Relaxed structures: Pnma PtSi(101) on I41md TaP(103)

5 cells of PtSi(101) on 6 of TaP(103), with [11-1] along [33-1]; the film is strained by +1.8% and +0.2% in the plane and −0.7% along its normal. The learned potential PET-MAD placed the film on the substrate, for up to three pairs of terminations. DFT then relaxed up to 6 Å on each side of the interface, with the rest of the substrate held and the rest of the film rigid, and the same atoms of each slab alone.

The interface (60 P, 60 Pt, 60 Si and 60 Ta atoms), relaxed in r2SCAN+rVV10:
240
Lattice="-4.9765 7.5478 0 -14.9296 -7.5478 0 0 0 38.4" pbc="T T F"
P -14.93 -7.169 7.679
P -16.588 0.379 7.679
P -13.271 0.379 7.679
P -9.953 0.379 7.679
P -6.635 0.379 7.679
P -3.318 0.379 7.679
Ta -13.271 -5.321 7.87
Ta -14.93 2.227 7.87
Ta -11.612 2.227 7.87
Ta -8.295 2.227 7.87
Ta -4.977 2.227 7.87
Ta -1.659 2.227 7.87
Ta -16.59 -1.976 8.232
Ta -13.272 -1.976 8.232
Ta -9.955 -1.977 8.232
Ta -6.637 -1.976 8.232
Ta -8.296 5.571 8.232
Ta -4.978 5.571 8.232
P -14.93 -3.707 8.624
P -11.612 -3.707 8.624
P -8.294 -3.707 8.624
P -9.953 3.841 8.624
P -6.636 3.841 8.624
P -3.318 3.841 8.624
Ta -18.247 0.151 9.799
Ta -14.929 0.151 9.799
Ta -11.611 0.151 9.799
Ta -8.293 0.151 9.799
Ta -4.976 0.151 9.799
Ta -1.658 0.151 9.799
Ta -16.588 -4.203 10.543
Ta -13.271 -4.203 10.543
Ta -9.953 -4.203 10.543
Ta -11.612 3.345 10.543
Ta -8.294 3.345 10.543
Ta -4.976 3.345 10.543
P -16.589 -1.643 10.591
P -13.271 -1.643 10.591
P -9.954 -1.643 10.591
P -6.636 -1.643 10.591
P -3.318 -1.643 10.591
P -4.977 5.904 10.591
P -14.93 -6.027 11.173
P -16.588 1.521 11.173
P -13.271 1.521 11.173
P -9.953 1.521 11.173
P -6.636 1.521 11.173
P -3.318 1.521 11.173
Ta -18.247 -2.079 12.42
Ta -14.93 -2.079 12.42
Ta -11.612 -2.079 12.42
Ta -8.294 -2.079 12.42
Ta -4.976 -2.079 12.42
Ta -6.635 5.468 12.42
Ta -13.271 -6.4 13.043
P -16.588 -3.882 13.045
P -13.271 -3.882 13.045
P -9.953 -3.883 13.045
Ta -14.93 1.148 13.043
Ta -11.612 1.148 13.043
Ta -8.294 1.148 13.043
Ta -4.977 1.148 13.043
Ta -1.659 1.148 13.043
P -11.612 3.665 13.045
P -8.294 3.665 13.045
P -4.977 3.665 13.045
P -3.326 -0.636 13.633
P -4.962 6.906 13.644
P -16.582 -0.653 13.681
P -13.27 -0.662 13.698
P -9.954 -0.657 13.681
P -6.648 -0.655 13.665
Ta -11.609 -4.254 14.935
Ta -14.929 -4.247 14.932
Ta -13.269 3.28 14.937
Ta -9.976 3.256 14.903
Ta -6.625 3.267 14.885
Ta -3.308 3.282 14.912
Ta -18.257 -1.018 15.549
Ta -4.991 -1.041 15.511
P -11.618 1.448 15.549
P -8.268 1.458 15.512
P -4.965 1.472 15.536
P -1.657 1.469 15.544
Ta -6.641 6.506 15.466
P -13.292 -6.063 15.556
Ta -11.587 -1.052 15.591
Ta -8.302 -1.051 15.575
Ta -14.93 -1.026 15.604
P -14.921 1.472 15.582
P -8.311 4.713 16.026
P -16.616 -2.81 16.147
P -4.951 4.717 16.096
P -9.932 -2.862 16.222
P -13.267 -2.826 16.197
P -6.65 -2.831 16.205
Ta -14.939 -6.555 17.447
Ta -9.866 1.038 17.372
Ta -16.623 1.134 17.42
Ta -6.613 1.067 17.412
Ta -3.381 1.051 17.405
Ta -13.253 1.069 17.455
Ta -6.671 4.344 17.836
P -1.73 -0.743 17.89
Ta -9.844 4.367 17.94
Ta -14.98 -3.188 18.014
Ta -11.592 -3.238 18.038
P -4.994 -0.699 18.031
Ta -3.353 4.338 17.989
P -18.158 -0.718 18.129
P -8.196 -0.693 18.144
P -15.021 -0.624 18.123
Ta -8.273 -3.203 18.242
P -11.497 -0.706 18.151
P -16.612 -4.968 18.366
P -11.508 2.58 18.444
P -13.35 -4.916 18.545
P -8.249 2.583 18.483
P -9.975 -4.972 18.637
P -5.028 2.632 18.678
Si -7.958 5.476 19.782
Pt -10.133 -1.849 20.202
Pt -11.755 -5.093 20.314
Si -12.285 -0.52 20.341
Pt -19.06 -0.437 20.318
Si -1.275 0.936 20.32
Pt -8.059 1.04 20.27
Pt -12.722 1.858 20.34
Pt -14.549 -1.318 20.351
Pt -3.58 0.152 20.407
Si -10.115 2.608 20.371
Pt -5.916 4.149 20.438
Pt -16.592 -4.065 20.465
Si -14.099 -3.668 20.505
Pt -5.428 -2.52 20.502
Si -7.98 -3.078 20.891
Si -3.989 2.749 20.994
Si -17.07 -1.732 21.06
Si -6.063 -0.158 21.079
Si -14.913 1.183 21.181
Si -10.718 -3.517 21.809
Si -17.716 0.854 21.817
Si -6.813 2.446 21.844
Si -8.835 -0.597 21.862
Si -4.791 5.491 21.953
Si -11.696 1.34 22.523
Si -15.636 -4.746 22.589
Si -13.648 -1.77 22.576
Si -2.689 -0.254 22.56
Si -9.634 4.365 22.614
Pt -13.202 -4.192 22.701
Pt -11.289 -1.091 22.717
Pt -4.746 1.161 22.741
Pt -9.318 1.915 22.716
Pt -13.696 2.772 22.725
Pt -6.825 -1.874 22.771
Pt -15.696 -0.442 22.78
Pt -0.309 0.397 22.76
Pt -7.27 4.907 22.828
Pt -2.781 4.167 22.86
Pt -10.773 -3.606 24.245
Pt -17.702 0.933 24.246
Pt -15.231 -2.843 24.325
Pt -4.352 -1.309 24.312
Pt -8.812 -0.569 24.275
Pt -13.272 0.231 24.296
Pt -2.329 1.696 24.314
Pt -6.814 2.389 24.262
Pt -11.271 3.227 24.315
Pt -4.779 5.471 24.328
Si -15.321 1.53 24.448
Si -8.374 -2.991 24.485
Si -17.303 -1.492 24.495
Si -6.39 0.006 24.463
Si -4.408 3.018 24.467
Si -13.228 -4.157 25.131
Si -11.238 -1.138 25.131
Si -0.289 0.372 25.131
Si -9.247 1.881 25.131
Si -7.257 4.9 25.131
Si -15.975 -4.513 25.9
Si -13.984 -1.494 25.9
Si -3.036 0.016 25.9
Si -11.993 1.525 25.9
Si -10.003 4.544 25.9
Si -9.92 -4.146 26.606
Si -7.929 -1.127 26.606
Si -16.887 0.383 26.606
Si -5.938 1.892 26.606
Si -3.948 4.911 26.606
Pt -13.96 -5.836 26.715
Pt -11.97 -2.817 26.715
Pt -9.979 0.202 26.715
Pt -7.988 3.221 26.715
Pt -5.998 6.24 26.715
Pt -7.527 -3.548 26.772
Pt -16.484 -2.038 26.772
Pt -5.536 -0.528 26.772
Pt -14.494 0.981 26.772
Pt -3.545 2.491 26.772
Pt -11.555 -5.254 28.292
Pt -15.962 -4.536 28.256
Pt -9.564 -2.234 28.292
Pt -13.971 -1.517 28.256
Pt -18.522 -0.725 28.292
Pt -3.023 -0.007 28.256
Pt -7.574 0.785 28.292
Pt -11.98 1.502 28.256
Pt -5.583 3.804 28.292
Pt -9.99 4.521 28.256
Si -13.633 -3.903 28.513
Si -11.643 -0.884 28.513
Si -0.694 0.626 28.513
Si -9.652 2.135 28.513
Si -7.661 5.154 28.513
Si -7.613 -3.502 29.205
Si -16.571 -1.992 29.205
Si -5.622 -0.482 29.205
Si -14.58 1.027 29.205
Si -3.632 2.537 29.205
Si -10.369 -3.871 30.119
Si -8.378 -0.852 30.119
Si -17.336 0.657 30.119
Si -6.388 2.167 30.119
Si -4.397 5.186 30.119
Pt -17.306 -3.673 30.619
Pt -6.358 -2.164 30.619
Pt -15.316 -0.654 30.619
Pt -4.367 0.855 30.619
Pt -13.325 2.365 30.619
Pt -14.9 -7.404 30.653
Si -15.241 -5.012 30.739
Pt -12.91 -4.385 30.653
Si -13.25 -1.993 30.739
Pt -10.919 -1.366 30.653
Si -2.302 -0.483 30.739
Si -11.259 1.027 30.739
Pt -8.929 1.654 30.653
Si -9.269 4.046 30.739
Pt -6.938 4.673 30.653

The strained slab of Pnma PtSi(101) alone (60 Pt and 60 Si atoms), relaxed in r2SCAN+rVV10:
120
Lattice="-4.9765 7.5478 0 -14.9296 -7.5478 0 0 0 24" pbc="T T F"
Si -13.913 -3.634 6.827
Si -11.922 -0.618 6.819
Si -0.969 0.891 6.812
Si -9.938 2.394 6.816
Si -7.96 5.426 6.838
Pt -16.183 -4.276 6.892
Pt -14.2 -1.248 6.894
Pt -3.249 0.263 6.896
Pt -12.22 1.769 6.895
Pt -10.24 4.775 6.902
Pt -11.895 -5.033 7.01
Pt -9.906 -2.018 7.004
Pt -18.858 -0.498 7.008
Pt -7.925 0.997 7.006
Pt -5.931 4.026 7.021
Si -7.908 -3.364 7.471
Si -16.856 -1.846 7.48
Si -5.926 -0.348 7.482
Si -14.872 1.165 7.468
Si -3.928 2.682 7.484
Si -10.582 -3.738 8.387
Si -8.6 -0.721 8.39
Si -17.543 0.791 8.389
Si -6.607 2.292 8.383
Si -4.601 5.323 8.382
Si -15.58 -4.857 9.06
Si -13.586 -1.832 9.059
Si -2.641 -0.32 9.062
Si -11.598 1.182 9.056
Si -9.616 4.199 9.063
Pt -13.264 -4.216 9.318
Pt -6.694 -2.046 9.301
Pt -11.27 -1.199 9.319
Pt -15.636 -0.527 9.302
Pt -0.326 0.306 9.321
Pt -4.699 0.974 9.293
Pt -9.284 1.817 9.32
Pt -13.654 2.485 9.298
Pt -2.698 4.002 9.295
Pt -7.306 4.84 9.317
Pt -10.718 -3.694 10.809
Pt -8.726 -0.675 10.812
Pt -17.687 0.832 10.809
Pt -6.738 2.344 10.806
Pt -4.751 5.358 10.806
Pt -15.23 -2.932 10.879
Pt -4.286 -1.424 10.88
Pt -13.237 0.086 10.881
Pt -2.296 1.597 10.876
Pt -11.249 3.104 10.88
Si -8.317 -3.111 10.976
Si -17.276 -1.602 10.974
Si -6.325 -0.088 10.975
Si -15.283 1.419 10.975
Si -4.336 2.929 10.973
Si -13.179 -4.275 11.663
Si -11.188 -1.256 11.663
Si -0.24 0.253 11.663
Si -9.197 1.763 11.663
Si -7.207 4.782 11.663
Si -15.925 -4.631 12.432
Si -13.934 -1.612 12.432
Si -2.986 -0.103 12.432
Si -11.944 1.407 12.432
Si -9.953 4.426 12.432
Si -9.87 -4.264 13.138
Si -7.879 -1.245 13.138
Si -16.837 0.264 13.138
Si -5.888 1.774 13.138
Si -3.898 4.793 13.138
Pt -13.91 -5.955 13.247
Pt -11.92 -2.935 13.247
Pt -9.929 0.084 13.247
Pt -7.939 3.103 13.247
Pt -5.948 6.122 13.247
Pt -7.477 -3.666 13.304
Pt -16.435 -2.156 13.304
Pt -5.486 -0.647 13.304
Pt -14.444 0.863 13.304
Pt -3.496 2.372 13.304
Pt -11.505 -5.372 14.824
Pt -15.912 -4.654 14.788
Pt -9.515 -2.353 14.824
Pt -13.921 -1.635 14.788
Pt -18.472 -0.843 14.824
Pt -2.973 -0.126 14.788
Pt -7.524 0.667 14.824
Pt -11.931 1.384 14.788
Pt -5.533 3.686 14.824
Pt -9.94 4.403 14.788
Si -13.584 -4.021 15.045
Si -11.593 -1.002 15.045
Si -0.645 0.507 15.045
Si -9.602 2.017 15.045
Si -7.612 5.036 15.045
Si -7.563 -3.62 15.737
Si -16.521 -2.11 15.737
Si -5.573 -0.601 15.737
Si -14.53 0.909 15.737
Si -3.582 2.419 15.737
Si -10.319 -3.99 16.651
Si -8.328 -0.97 16.651
Si -17.286 0.539 16.651
Si -6.338 2.049 16.651
Si -4.347 5.068 16.651
Pt -12.86 -4.503 17.185
Pt -17.257 -3.792 17.151
Pt -6.308 -2.282 17.151
Pt -10.87 -1.484 17.185
Pt -15.266 -0.773 17.151
Pt -19.827 0.026 17.185
Pt -4.318 0.737 17.151
Pt -8.879 1.535 17.185
Pt -13.275 2.247 17.151
Pt -6.888 4.554 17.185
Si -15.191 -5.13 17.271
Si -13.2 -2.111 17.271
Si -2.252 -0.601 17.271
Si -11.21 0.908 17.271
Si -9.219 3.927 17.271
